Relaxed structures from a DFT study of Cu on Al's site at the top of the slip by [001] on (110) in RuAl (Pm-3m)

They can include metastable forms and reference structures, such as a clean host or a free molecule. Learned potentials proposed many of the starting structures, and made any amorphous part.

A guest at one site (Al59CuRu60, net moment 4.9 μB), relaxed in r2SCAN with the slip held:
120
Lattice="0 8.4377 0 -8.9495 0 0 -1.4916 0 21.4073" pbc="T T T"
Al -7.459 0 1.018
Al -4.474 0 1.017
Al -1.493 0 1.017
Ru -8.949 2.109 1.042
Ru -5.966 2.109 1.042
Ru -2.983 2.11 1.041
Al -7.458 4.219 1.019
Al -4.476 4.219 1.018
Al -1.491 4.219 1.018
Ru -8.949 6.328 1.042
Ru -5.966 6.329 1.042
Ru -2.983 6.327 1.041
Ru -8.951 0 3.122
Ru -5.965 0 3.121
Ru -2.982 0 3.123
Ru -8.949 4.219 3.127
Ru -5.966 4.219 3.126
Ru -2.982 4.219 3.123
Al -7.458 2.11 3.161
Al -4.476 2.11 3.159
Al -1.492 2.11 3.16
Al -7.458 6.327 3.161
Al -4.476 6.328 3.159
Al -1.492 6.328 3.16
Al -7.458 0 5.216
Al -4.471 0 5.23
Al -1.494 0 5.232
Al -7.456 4.219 5.227
Al -4.477 4.219 5.226
Al -1.49 4.219 5.226
Ru -8.95 2.105 5.274
Ru -5.966 2.104 5.274
Ru -2.984 2.11 5.268
Ru -8.95 6.333 5.274
Ru -5.966 6.334 5.274
Ru -2.984 6.327 5.268
Ru -8.928 0 7.339
Ru -5.989 0 7.339
Ru -2.983 0 7.345
Ru -8.948 4.219 7.336
Ru -5.966 4.219 7.337
Ru -2.982 4.219 7.332
Al -7.458 2.11 7.402
Al -4.474 2.106 7.385
Al -1.493 2.106 7.383
Al -7.458 6.327 7.402
Al -4.474 6.331 7.385
Al -1.493 6.332 7.383
Al -4.505 0 9.307
Al -1.461 0 9.308
Al -7.458 4.219 9.316
Al -4.467 4.219 9.3
Al -1.498 4.219 9.298
Cu -7.458 0 9.376
Ru -8.957 2.12 9.601
Ru -5.961 2.119 9.602
Ru -2.982 2.1 9.609
Ru -8.957 6.318 9.601
Ru -5.961 6.319 9.602
Ru -2.982 6.337 9.609
Ru -4.485 0 11.746
Ru -1.483 0 11.747
Ru -4.482 4.219 11.737
Ru -1.484 4.219 11.733
Ru -7.454 0 11.809
Ru -7.46 4.219 11.762
Al -8.943 2.107 12.047
Al -5.973 2.11 12.048
Al -8.943 6.33 12.047
Al -5.973 6.328 12.048
Al -2.983 2.112 12.05
Al -2.983 6.325 12.05
Al -8.953 0 13.981
Al -5.961 0 13.984
Al -2.984 0 13.972
Ru -7.458 2.107 14.03
Ru -4.475 2.111 14.019
Ru -1.491 2.11 14.019
Al -8.95 4.219 13.964
Al -5.966 4.219 13.964
Al -2.983 4.219 13.96
Ru -7.458 6.33 14.03
Ru -4.475 6.327 14.019
Ru -1.491 6.327 14.019
Ru -7.458 0 16.098
Ru -4.472 0 16.095
Ru -1.493 0 16.093
Al -8.953 2.11 16.134
Al -5.964 2.109 16.133
Al -2.984 2.11 16.131
Ru -7.457 4.219 16.091
Ru -4.474 4.219 16.087
Ru -1.492 4.219 16.086
Al -8.953 6.328 16.134
Al -5.964 6.328 16.133
Al -2.984 6.328 16.131
Al -8.95 0 18.204
Al -5.965 0 18.204
Al -2.983 0 18.203
Ru -7.458 2.11 18.238
Ru -4.475 2.11 18.239
Ru -1.493 2.109 18.239
Al -8.952 4.219 18.199
Al -5.964 4.219 18.2
Al -2.982 4.219 18.199
Ru -7.458 6.327 18.238
Ru -4.475 6.327 18.239
Ru -1.493 6.328 18.239
Ru -7.459 0 20.32
Ru -4.475 0 20.321
Ru -1.492 0 20.321
Al -8.949 2.109 20.344
Al -5.966 2.11 20.344
Al -2.982 2.11 20.344
Ru -7.459 4.219 20.318
Ru -4.474 4.219 20.319
Ru -1.492 4.219 20.32
Al -8.949 6.328 20.344
Al -5.966 6.328 20.344
Al -2.982 6.328 20.344

A guest at one site (Al59CuRu60, net moment 4.7 μB), relaxed in r2SCAN with the slip held:
120
Lattice="0 8.4377 0 -8.9495 0 0 -1.4916 0 21.4073" pbc="T T T"
Al -4.476 0.001 1.015
Al -1.491 0.001 1.015
Ru -8.946 2.109 1.047
Ru -5.969 2.109 1.047
Ru -2.983 2.109 1.044
Al -7.459 4.222 1.021
Al -4.476 4.217 1.015
Al -1.491 4.217 1.015
Ru -8.951 6.328 1.046
Ru -5.965 6.328 1.047
Ru -2.983 6.328 1.041
Al -7.459 8.435 1.021
Ru -8.953 0.003 3.126
Ru -5.962 0.003 3.125
Ru -2.983 0.001 3.118
Ru -8.953 4.216 3.126
Ru -5.962 4.215 3.125
Ru -2.983 4.218 3.118
Al -7.459 2.109 3.171
Al -4.479 2.109 3.166
Al -1.488 2.109 3.166
Al -7.458 6.328 3.166
Al -4.476 6.328 3.159
Al -1.49 6.328 3.158
Al -4.468 0.005 5.22
Al -1.497 0.004 5.22
Al -7.458 4.235 5.213
Al -4.468 4.214 5.22
Al -1.497 4.215 5.22
Al -7.458 8.421 5.213
Ru -8.931 2.109 5.318
Ru -5.988 2.109 5.317
Ru -2.983 2.109 5.262
Ru -8.961 6.328 5.28
Ru -5.954 6.328 5.281
Ru -2.983 6.328 5.268
Ru -8.949 0.016 7.317
Ru -5.966 0.013 7.317
Ru -8.949 4.203 7.317
Ru -5.966 4.206 7.317
Ru -2.983 4.23 7.336
Ru -2.983 8.426 7.336
Al -4.464 2.109 7.393
Al -1.507 2.109 7.392
Al -7.46 6.328 7.386
Al -4.476 6.328 7.398
Al -1.49 6.328 7.397
Cu -7.455 2.109 7.461
Al -7.458 0.029 9.291
Al -7.458 4.189 9.291
Al -4.478 4.228 9.3
Al -1.487 4.229 9.299
Al -4.478 8.429 9.3
Al -1.487 8.427 9.299
Ru -8.988 2.109 9.614
Ru -5.932 2.109 9.622
Ru -2.982 2.109 9.615
Ru -8.931 6.328 9.611
Ru -5.985 6.328 9.611
Ru -2.982 6.328 9.611
Ru -4.479 0.005 11.744
Ru -1.488 0.005 11.743
Ru -7.457 4.231 11.742
Ru -4.479 4.214 11.744
Ru -1.488 4.214 11.743
Ru -7.457 8.425 11.742
Al -8.941 2.109 12.052
Al -5.974 2.109 12.056
Al -2.984 2.109 12.058
Al -8.956 6.328 12.056
Al -5.963 6.328 12.056
Al -2.983 6.328 12.053
Al -2.983 0.002 13.968
Ru -7.458 2.109 14.023
Ru -4.476 2.109 14.023
Ru -1.489 2.109 14.022
Al -8.949 4.22 13.969
Al -5.966 4.22 13.969
Al -2.983 4.217 13.968
Ru -7.459 6.328 14.024
Ru -4.474 6.328 14.023
Ru -1.494 6.328 14.025
Al -8.949 8.436 13.969
Al -5.966 8.436 13.969
Ru -7.457 0 16.09
Ru -4.474 0 16.091
Ru -1.492 0 16.089
Al -8.95 2.109 16.136
Al -5.965 2.109 16.136
Al -2.984 2.109 16.134
Ru -7.457 4.219 16.09
Ru -4.474 4.219 16.091
Ru -1.492 4.219 16.089
Al -8.95 6.328 16.134
Al -5.967 6.328 16.134
Al -2.983 6.328 16.137
Al -8.95 0 18.199
Al -5.967 0 18.2
Al -2.982 0 18.2
Ru -7.458 2.109 18.24
Ru -4.474 2.109 18.242
Ru -1.492 2.109 18.24
Al -8.95 4.219 18.199
Al -5.967 4.218 18.2
Al -2.982 4.219 18.2
Ru -7.459 6.328 18.24
Ru -4.477 6.328 18.242
Ru -1.491 6.328 18.241
Ru -7.46 0 20.319
Ru -4.475 0 20.319
Ru -1.491 0 20.319
Al -8.95 2.109 20.347
Al -5.967 2.109 20.348
Al -2.981 2.109 20.348
Ru -7.46 4.219 20.319
Ru -4.475 4.219 20.319
Ru -1.491 4.219 20.319
Al -8.949 6.328 20.347
Al -5.969 6.328 20.346
Al -2.981 6.328 20.346

A guest at one site (Al59CuRu60, net moment 4.6 μB), relaxed in r2SCAN with the slip held:
120
Lattice="0 8.4377 0 -8.9495 0 0 -1.4916 0 21.4073" pbc="T T T"
Al -7.459 0 1.024
Al -4.475 0 1.013
Al -1.491 0 1.016
Ru -8.953 2.105 1.046
Ru -5.963 2.105 1.045
Ru -2.983 2.11 1.043
Al -7.46 4.219 1.023
Al -4.48 4.219 1.021
Al -1.486 4.219 1.019
Ru -8.953 6.333 1.046
Ru -5.963 6.333 1.045
Ru -2.983 6.327 1.043
Ru -8.937 0 3.149
Ru -5.974 0 3.141
Ru -2.985 0 3.111
Ru -8.956 4.219 3.133
Ru -5.962 4.219 3.132
Ru -2.982 4.219 3.12
Al -7.458 2.118 3.154
Al -4.477 2.109 3.162
Al -1.49 2.107 3.162
Al -7.458 6.32 3.154
Al -4.477 6.329 3.162
Al -1.49 6.331 3.162
Cu -7.454 0 5.223
Al -4.46 0 5.226
Al -1.509 0 5.226
Al -7.458 4.219 5.225
Al -4.475 4.219 5.223
Al -1.491 4.219 5.225
Ru -8.939 2.087 5.273
Ru -5.978 2.088 5.274
Ru -2.984 2.12 5.268
Ru -5.978 6.35 5.274
Ru -2.984 6.318 5.268
Ru -8.939 6.351 5.273
Ru -8.946 0 7.315
Ru -5.969 0 7.318
Ru -2.982 0 7.346
Ru -8.954 4.219 7.326
Ru -5.96 4.219 7.326
Ru -2.983 4.219 7.337
Al -7.459 2.113 7.399
Al -4.472 2.108 7.388
Al -1.495 2.109 7.387
Al -7.459 6.325 7.399
Al -4.472 6.33 7.388
Al -1.495 6.329 7.387
Al -7.459 0 9.295
Al -4.476 0 9.306
Al -1.488 0 9.304
Al -7.457 4.219 9.295
Al -4.475 4.219 9.304
Al -1.491 4.219 9.304
Ru -8.953 2.109 9.609
Ru -5.965 2.109 9.609
Ru -2.983 2.108 9.613
Ru -8.953 6.329 9.609
Ru -5.965 6.328 9.609
Ru -2.983 6.329 9.613
Ru -7.458 0 11.741
Ru -4.472 0 11.749
Ru -1.489 0 11.747
Ru -7.455 4.219 11.737
Ru -4.477 4.219 11.747
Ru -1.495 4.219 11.747
Al -8.951 2.111 12.054
Al -5.966 2.108 12.054
Al -2.984 2.109 12.056
Al -8.951 6.327 12.054
Al -5.966 6.33 12.054
Al -2.984 6.328 12.056
Al -8.948 0 13.973
Al -5.965 0 13.973
Al -2.983 0 13.975
Ru -7.458 2.11 14.022
Ru -4.476 2.11 14.024
Ru -1.492 2.109 14.024
Al -8.949 4.219 13.971
Al -5.966 4.219 13.972
Al -2.983 4.219 13.974
Ru -7.458 6.328 14.022
Ru -4.476 6.328 14.024
Ru -1.492 6.328 14.024
Ru -7.458 0 16.091
Ru -4.474 0 16.094
Ru -1.491 0 16.092
Al -8.949 2.11 16.135
Al -5.967 2.109 16.135
Al -2.983 2.11 16.135
Ru -7.458 4.219 16.092
Ru -4.476 4.219 16.094
Ru -1.491 4.219 16.093
Al -8.949 6.328 16.135
Al -5.967 6.329 16.135
Al -2.983 6.328 16.135
Al -8.949 0 18.203
Al -5.968 0 18.202
Al -2.981 0 18.202
Ru -7.459 2.11 18.241
Ru -4.475 2.109 18.242
Ru -1.491 2.109 18.24
Al -8.949 4.219 18.203
Al -5.967 4.219 18.203
Al -2.982 4.219 18.203
Ru -7.459 6.328 18.241
Ru -4.475 6.328 18.242
Ru -1.491 6.328 18.24
Ru -7.46 0 20.321
Ru -4.474 0 20.318
Ru -1.49 0 20.321
Al -8.95 2.112 20.349
Al -5.967 2.108 20.345
Al -2.982 2.109 20.346
Ru -7.456 4.219 20.325
Ru -4.476 4.219 20.322
Ru -1.493 4.219 20.324
Al -8.95 6.325 20.349
Al -5.967 6.329 20.345
Al -2.982 6.329 20.346

A guest at one site (Al59CuRu60, net moment 4.6 μB), relaxed in r2SCAN with the slip held:
120
Lattice="0 8.4377 0 -8.9495 0 0 -1.4916 0 21.4073" pbc="T T T"
Al -4.475 0.001 1.02
Al -1.492 0.002 1.021
Ru -2.984 2.109 1.029
Al -7.458 4.225 1.011
Al -4.475 4.218 1.02
Al -1.492 4.217 1.021
Ru -2.982 6.328 1.042
Al -7.458 8.431 1.011
Ru -8.945 2.109 1.062
Ru -5.97 2.109 1.062
Ru -8.955 6.328 1.055
Ru -5.96 6.328 1.054
Ru -8.938 0.023 3.122
Ru -5.976 0.024 3.121
Ru -8.938 4.196 3.122
Ru -5.976 4.195 3.121
Ru -2.984 4.229 3.122
Ru -2.984 8.428 3.122
Cu -7.46 2.109 3.154
Al -4.46 2.109 3.16
Al -1.506 2.109 3.158
Al -7.457 6.328 3.16
Al -4.476 6.328 3.16
Al -1.491 6.328 3.162
Al -4.475 0.003 5.225
Al -1.491 0.001 5.224
Ru -8.94 2.109 5.247
Ru -5.979 2.109 5.245
Al -7.457 4.229 5.232
Al -4.475 4.216 5.225
Al -1.491 4.218 5.224
Al -7.457 8.427 5.232
Ru -2.981 2.109 5.28
Ru -8.956 6.328 5.259
Ru -5.958 6.328 5.259
Ru -2.985 6.328 5.269
Ru -8.952 0.005 7.334
Ru -5.963 0.006 7.334
Ru -8.952 4.214 7.334
Ru -5.963 4.213 7.334
Ru -2.982 4.22 7.338
Ru -2.982 8.437 7.338
Al -7.459 2.109 7.383
Al -4.474 2.109 7.391
Al -1.494 2.109 7.393
Al -7.458 6.328 7.378
Al -4.48 6.328 7.387
Al -1.488 6.328 7.385
Al -4.475 0 9.306
Al -1.491 0 9.306
Al -7.458 4.22 9.301
Al -4.475 4.219 9.306
Al -1.491 4.219 9.306
Al -7.458 8.437 9.301
Ru -8.949 2.109 9.611
Ru -5.971 2.109 9.612
Ru -2.984 2.109 9.615
Ru -8.947 6.328 9.605
Ru -5.969 6.328 9.606
Ru -2.982 6.328 9.614
Ru -7.457 -0.001 11.745
Ru -4.474 0 11.749
Ru -1.492 0.001 11.749
Ru -7.457 4.22 11.745
Ru -4.474 4.219 11.749
Ru -1.492 4.218 11.749
Al -8.95 2.109 12.054
Al -5.966 2.109 12.055
Al -2.984 2.109 12.058
Al -8.951 6.328 12.053
Al -5.966 6.328 12.053
Al -2.983 6.328 12.057
Al -8.949 0 13.973
Al -5.966 0 13.973
Al -2.982 0 13.975
Ru -7.459 2.109 14.023
Ru -4.476 2.109 14.025
Ru -1.491 2.109 14.024
Al -8.949 4.219 13.973
Al -5.966 4.219 13.973
Al -2.982 4.219 13.975
Ru -7.459 6.328 14.023
Ru -4.476 6.328 14.025
Ru -1.492 6.328 14.025
Ru -7.458 0 16.093
Ru -4.475 -0.001 16.094
Ru -1.49 0 16.094
Al -8.95 2.109 16.135
Al -5.968 2.109 16.134
Al -2.982 2.109 16.134
Ru -7.458 4.219 16.093
Ru -4.475 4.22 16.094
Ru -1.49 4.219 16.094
Al -8.95 6.328 16.136
Al -5.968 6.328 16.137
Al -2.982 6.328 16.137
Al -5.966 0.001 18.203
Al -2.982 0.001 18.203
Ru -7.459 2.109 18.238
Ru -4.475 2.109 18.238
Ru -1.491 2.109 18.239
Al -8.95 4.22 18.207
Al -5.966 4.218 18.203
Al -2.982 4.218 18.203
Ru -7.457 6.328 18.246
Ru -4.475 6.328 18.243
Ru -1.493 6.328 18.245
Al -8.95 8.437 18.207
Ru -7.455 0.004 20.324
Ru -1.496 0.004 20.325
Al -8.949 2.109 20.348
Al -5.966 2.109 20.339
Al -2.983 2.109 20.339
Ru -7.455 4.215 20.324
Ru -4.475 4.221 20.321
Ru -1.496 4.215 20.325
Al -5.97 6.328 20.349
Al -2.978 6.328 20.348
Ru -4.475 8.435 20.321
Al -8.95 6.328 20.352

A guest at one site (Al59CuRu60, net moment 4.9 μB), relaxed in r2SCAN with the slip held:
120
Lattice="0 8.4377 0 -8.9495 0 0 -1.4916 0 21.4073" pbc="T T T"
Cu -7.457 0 1.018
Al -4.462 0 1.016
Al -1.506 0 1.015
Ru -8.941 2.088 1.045
Ru -5.974 2.088 1.043
Ru -2.983 2.119 1.041
Al -7.458 4.219 1.017
Al -4.476 4.219 1.017
Al -1.492 4.219 1.017
Ru -8.941 6.35 1.045
Ru -2.983 6.319 1.041
Ru -5.974 6.35 1.043
Ru -8.944 0 3.096
Ru -5.972 0 3.098
Ru -2.982 0 3.132
Ru -8.953 4.219 3.11
Ru -5.961 4.219 3.111
Ru -2.984 4.219 3.122
Al -7.458 2.117 3.167
Al -4.475 2.108 3.158
Al -1.492 2.109 3.158
Al -7.458 6.321 3.167
Al -4.475 6.33 3.158
Al -1.492 6.329 3.158
Al -7.459 0 5.219
Al -4.472 0 5.232
Al -1.493 0 5.231
Al -7.457 4.219 5.221
Al -4.48 4.219 5.225
Al -1.487 4.219 5.223
Ru -8.955 2.106 5.265
Ru -5.962 2.105 5.265
Ru -2.983 2.112 5.267
Ru -8.955 6.332 5.265
Ru -5.962 6.333 5.265
Ru -2.983 6.326 5.267
Ru -8.947 0 7.337
Ru -5.969 0 7.337
Ru -2.983 0 7.34
Ru -8.95 4.219 7.332
Ru -5.964 4.219 7.333
Ru -2.983 4.219 7.336
Al -7.458 2.111 7.381
Al -4.475 2.108 7.388
Al -1.493 2.108 7.388
Al -7.458 6.326 7.381
Al -4.475 6.329 7.388
Al -1.493 6.329 7.388
Al -7.458 0 9.306
Al -4.477 0 9.305
Al -1.489 0 9.305
Al -7.458 4.219 9.301
Al -4.476 4.219 9.304
Al -1.49 4.219 9.304
Ru -8.948 2.11 9.613
Ru -5.968 2.11 9.614
Ru -2.983 2.109 9.613
Ru -8.948 6.327 9.613
Ru -5.968 6.328 9.614
Ru -2.983 6.328 9.613
Ru -7.456 0 11.749
Ru -4.475 0 11.749
Ru -1.49 0 11.747
Ru -7.459 4.219 11.746
Ru -4.476 4.219 11.748
Ru -1.49 4.219 11.748
Al -8.95 2.109 12.056
Al -5.967 2.11 12.057
Al -2.983 2.11 12.057
Al -8.95 6.328 12.056
Al -5.967 6.328 12.057
Al -2.983 6.328 12.057
Al -8.949 0 13.972
Al -5.966 0 13.973
Al -2.982 0 13.972
Ru -7.459 2.109 14.026
Ru -4.475 2.11 14.026
Ru -1.491 2.109 14.025
Al -8.949 4.219 13.975
Al -5.967 4.219 13.974
Al -2.982 4.219 13.974
Ru -7.459 6.329 14.026
Ru -4.475 6.328 14.026
Ru -1.491 6.328 14.025
Ru -7.46 0 16.091
Ru -4.473 0 16.091
Ru -1.489 0 16.092
Al -8.951 2.113 16.141
Al -5.967 2.109 16.137
Al -2.983 2.109 16.137
Ru -7.456 4.219 16.096
Ru -4.475 4.219 16.095
Ru -1.494 4.219 16.096
Al -8.951 6.325 16.141
Al -5.967 6.329 16.137
Al -2.983 6.328 16.137
Al -8.949 0 18.205
Al -5.966 0 18.196
Al -2.983 0 18.198
Ru -7.455 2.105 18.245
Ru -4.475 2.111 18.242
Ru -1.495 2.105 18.245
Al -8.951 4.219 18.205
Al -5.971 4.219 18.205
Al -2.977 4.219 18.204
Ru -7.455 6.333 18.245
Ru -4.475 6.327 18.242
Ru -1.495 6.333 18.245
Ru -7.465 0 20.338
Ru -4.476 0 20.309
Ru -1.482 0 20.341
Al -8.95 2.116 20.342
Al -5.967 2.109 20.346
Al -2.982 2.107 20.347
Ru -7.454 4.219 20.329
Ru -4.475 4.219 20.319
Ru -1.498 4.219 20.33
Al -8.95 6.321 20.342
Al -5.967 6.329 20.346
Al -2.982 6.33 20.347
